Relaxed structures: P-6m2 MoC(10-10) on P42/mnm SnO2(110)

5 cells of MoC(10-10) on 2 of SnO2(110), with [1-21-6] along [001]; the film is strained by +4.5% and +0.6% in the plane and −1.5% along its normal. The learned potential PET-MAD placed the film on the substrate, for up to three pairs of terminations. DFT then relaxed up to 6 Å on each side of the interface, with the rest of the substrate held and the rest of the film rigid, and the same atoms of each slab alone.

The interface (25 C, 25 Mo, 48 O and 24 Sn atoms), relaxed in r2SCAN+rVV10:
122
Lattice="6.4097 0 0 0 6.7203 0 0 0 44.8" pbc="T T F"
O 3.204 0 6.799
O 6.409 0 6.799
O 1.602 2.111 7.972
O 4.807 2.111 7.972
O 1.602 4.6 7.969
O 4.806 4.6 7.969
Sn 1.602 6.716 7.964
Sn 4.807 6.716 7.964
Sn 3.204 3.356 8.234
Sn 6.409 3.356 8.234
O 0.001 6.716 9.412
O 3.206 6.716 9.412
O -0.001 3.359 10.227
O 3.204 3.359 10.227
O 1.603 1.313 11.505
O 4.807 1.313 11.505
Sn 1.602 3.358 11.547
Sn 4.807 3.358 11.547
O 1.602 5.403 11.506
O 4.807 5.403 11.506
Sn 0 6.718 11.458
Sn 3.205 6.718 11.458
O 0 3.36 12.804
O 3.205 3.36 12.804
O 0 0 13.552
O 3.205 0 13.552
Sn 1.602 0 14.858
Sn 4.807 0 14.858
O 1.602 2.054 14.858
O 4.807 2.054 14.858
Sn 0 3.36 14.858
Sn 3.205 3.36 14.858
O 1.602 4.666 14.858
O 4.807 4.666 14.858
O 0 0 16.164
O 3.205 0 16.164
O 0 3.36 16.912
O 3.205 3.36 16.912
Sn 0 0 18.218
Sn 3.205 0 18.218
O 1.602 1.306 18.218
O 4.807 1.306 18.218
Sn 1.602 3.36 18.218
Sn 4.807 3.36 18.218
O 1.602 5.414 18.218
O 4.807 5.414 18.218
O 0 3.36 19.524
O 3.205 3.36 19.524
O 0 0 20.272
O 3.205 0 20.272
O 4.83 2.043 21.531
Sn 3.229 3.347 21.536
O 4.803 4.669 21.491
Sn 6.385 3.379 21.573
O 1.609 4.649 21.636
Sn 1.597 6.719 21.61
Sn 4.809 6.713 21.581
O 1.581 2.069 21.657
O 3.222 0.012 22.889
O 6.386 6.63 22.899
O 3.357 3.35 23.545
O 6.294 3.481 23.671
Sn 1.657 3.353 24.566
O 1.534 1.272 24.707
O 4.885 1.338 24.902
O 1.662 5.394 24.944
Sn 3.196 0.132 24.963
O 4.697 5.432 24.976
Sn 6.4 6.637 24.989
Sn 4.774 3.379 25.147
O 2.962 3.14 26.036
O 0.49 3.082 26.265
C 6.187 6.383 27.278
C 3.474 0.787 27.382
C 0.861 2.406 27.412
C 4.82 3.604 27.467
C 2.268 4.977 27.961
Mo 1.61 0.266 28.116
Mo 5.415 1.591 28.093
Mo 2.886 2.926 28.081
Mo 0.304 4.28 28.148
Mo 4.204 5.64 28.087
C 0.319 0.944 29.737
C 4.152 2.253 29.75
C 1.597 3.599 29.793
C 5.448 4.974 29.753
C 2.886 6.303 29.804
Mo 4.802 0.252 30.571
Mo 2.242 1.593 30.579
Mo 6.087 2.937 30.58
Mo 3.531 4.279 30.573
Mo 0.948 5.636 30.585
C 3.522 0.923 32.236
C 0.958 2.267 32.236
C 4.804 3.611 32.236
C 2.24 4.955 32.236
C 6.086 6.3 32.236
Mo 1.597 0.251 33.059
Mo 5.443 1.595 33.059
Mo 2.879 2.939 33.059
Mo 0.315 4.283 33.059
Mo 4.161 5.627 33.059
C 0.314 0.924 34.719
C 4.159 2.268 34.719
C 1.595 3.612 34.719
C 5.441 4.956 34.719
C 2.877 6.3 34.719
Mo 4.801 0.251 35.546
Mo 2.238 1.595 35.546
Mo 6.083 2.939 35.546
Mo 3.519 4.283 35.546
Mo 0.956 5.627 35.546
C 3.518 0.923 37.283
C 0.954 2.267 37.283
C 4.8 3.611 37.283
C 2.236 4.955 37.283
C 6.082 6.299 37.283
Mo 1.596 0.25 37.921
Mo 5.442 1.594 37.921
Mo 2.878 2.938 37.921
Mo 0.314 4.282 37.921
Mo 4.16 5.627 37.921

The strained slab of P-6m2 MoC(10-10) alone (25 C and 25 Mo atoms), relaxed in r2SCAN+rVV10:
50
Lattice="6.4097 0 0 0 6.7203 0 0 0 24" pbc="T T F"
C 3.433 0.996 6.794
C 0.869 2.34 6.794
C 4.714 3.684 6.794
C 2.151 5.028 6.794
C 5.996 6.372 6.794
Mo 1.51 0.325 7.331
Mo 5.355 1.669 7.331
Mo 2.791 3.013 7.331
Mo 0.227 4.357 7.331
Mo 4.073 5.701 7.331
C 0.228 0.996 9.036
C 4.073 2.34 9.036
C 1.51 3.684 9.036
C 5.355 5.028 9.036
C 2.792 6.372 9.036
Mo 4.714 0.325 9.829
Mo 2.15 1.669 9.829
Mo 5.996 3.013 9.829
Mo 3.432 4.357 9.829
Mo 0.868 5.701 9.829
C 3.433 0.997 11.491
C 0.869 2.341 11.491
C 4.715 3.685 11.491
C 2.151 5.029 11.491
C 5.997 6.373 11.491
Mo 1.508 0.324 12.314
Mo 5.354 1.669 12.314
Mo 2.79 3.013 12.314
Mo 0.226 4.357 12.314
Mo 4.072 5.701 12.314
C 0.224 0.997 13.974
C 4.07 2.341 13.974
C 1.506 3.685 13.974
C 5.352 5.029 13.974
C 2.788 6.373 13.974
Mo 4.712 0.325 14.801
Mo 2.148 1.669 14.801
Mo 5.994 3.013 14.801
Mo 3.43 4.357 14.801
Mo 0.866 5.701 14.801
C 3.428 0.996 16.539
C 0.864 2.34 16.539
C 4.71 3.684 16.539
C 2.146 5.028 16.539
C 5.992 6.372 16.539
Mo 1.507 0.324 17.176
Mo 5.353 1.668 17.176
Mo 2.789 3.012 17.176
Mo 0.225 4.356 17.176
Mo 4.071 5.7 17.176
